Relaxed crystal structures

CaSb2F8 (C2/m), relaxed in r2SCAN+rVV10:
{"group": "C2/m", "cell": {"a": 9.615, "b": 7.192, "c": 5.158, "beta": 106.9}, "sites": [["Ca", "2a", 0, 0, 0], ["Sb", "4i", 0.3389, 0, 0.6805], ["F", "4i", 0.1377, 0, 0.7041], ["F", "4i", 0.3891, 0, 0.0806], ["F", "8j", 0.1554, 0.2121, 0.2395]]}

Ca2AgSbO6 (P21/m), relaxed in r2SCAN+rVV10:
{"group": "P2_1/m", "cell": {"a": 5.666, "b": 7.574, "c": 6.027, "beta": 102.62}, "sites": [["Ag", "2a", 0, 0, 0], ["Ca", "2e", 0.0304, 0.25, 0.5779], ["Ca", "2e", 0.5407, 0.25, 0.0453], ["Sb", "2d", 0.5, 0, 0.5], ["O", "2e", 0.5949, 0.25, 0.4449], ["O", "2e", 0.9017, 0.25, 0.9297], ["O", "4f", 0.1567, 0.0427, 0.3288], ["O", "4f", 0.3755, 0.0533, 0.7676]]}

Ca2AgSbO6 (P21/c), relaxed in r2SCAN+rVV10:
{"group": "P2_1/n", "cell": {"a": 5.072, "b": 5.425, "c": 9.393, "beta": 91.34}, "sites": [["Ag", "2c", 0, 0.5, 0], ["Sb", "2b", 0.5, 0, 0], ["Ca", "4e", 0.9652, 0.0568, 0.2527], ["O", "4e", 0.12, 0.4626, 0.3078], ["O", "4e", 0.7127, 0.2876, 0.0797], ["O", "4e", 0.2034, 0.2158, 0.9264]]}

CaSb2O6 (P42/mnm), relaxed in r2SCAN+rVV10:
{"group": "P4_2/mnm", "cell": {"a": 4.82, "c": 9.559}, "sites": [["Ca", "2a", 0, 0, 0], ["Sb", "4e", 0, 0, 0.3321], ["O", "4f", 0.3232, 0.3232, 0], ["O", "8j", 0.2917, 0.2917, 0.315]]}

CaSbS2Br (C2/m), relaxed in r2SCAN+rVV10:
{"group": "C2/m", "cell": {"a": 13.323, "b": 3.979, "c": 10.029, "beta": 91}, "sites": [["Ca", "2a", 0, 0, 0], ["Ca", "2c", 0, 0, 0.5], ["Sb", "4i", 0.2854, 0, 0.1819], ["S", "4i", 0.0951, 0, 0.7562], ["S", "4i", 0.353, 0, 0.9529], ["Br", "4i", 0.3652, 0, 0.5893]]}

CaSbS2Br (Pnma), relaxed in r2SCAN+rVV10:
{"group": "Pnma", "cell": {"a": 10.092, "b": 3.988, "c": 13.144}, "sites": [["Ca", "4c", -0.0046, 0.25, 0.2599], ["Sb", "4c", 0.1768, 0.75, 0.0362], ["S", "4c", 0.2375, 0.25, 0.1571], ["S", "4c", 0.9491, 0.75, 0.1062], ["Br", "4c", 0.0845, 0.75, 0.393]]}
